Relaxed structures from a DFT study of the gas-phase oxidative addition Pt(CH3)2 + CH3OH → PtH(CH3O)(CH3)2

They can include metastable forms and fragments. Learned potentials proposed many of the starting structures.

A free molecule (3 C, 10 H, 1 O and 1 Pt atoms, singlet), relaxed in ωB97X-D3(BJ):
15
pbc="F F F"
Pt -0.664 0.641 0.115
C 1.259 0.152 -0.13
H 1.483 0.23 -1.204
H 1.925 0.803 0.452
H 1.361 -0.894 0.199
C -0.37 1.308 2.027
H 0.556 1.869 2.219
H -1.218 1.936 2.352
H -0.353 0.388 2.636
C -0.723 -1.733 -1.787
H -0.158 -1.292 -2.632
H -0.008 -2.322 -1.179
H -1.46 -2.44 -2.21
O -1.389 -0.756 -1.037
H -0.241 2.11 0.178

The reactants' complex (3 C, 10 H, 1 O and 1 Pt atoms, singlet), relaxed in ωB97X-D3(BJ):
15
pbc="F F F"
Pt 0.028 -0.932 -0.249
C 1.394 -1.738 -1.458
H 1.689 -1.06 -2.278
H 0.954 -2.648 -1.915
H 2.307 -2.044 -0.918
C 1.216 0.586 0.233
H 0.934 0.989 1.224
H 2.272 0.277 0.271
H 1.106 1.383 -0.523
C -2.154 1.123 0.72
H -2.59 1.001 -0.279
H -2.941 1.421 1.431
H -1.369 1.893 0.676
O -1.609 -0.152 1.088
H -1.236 -0.097 1.977
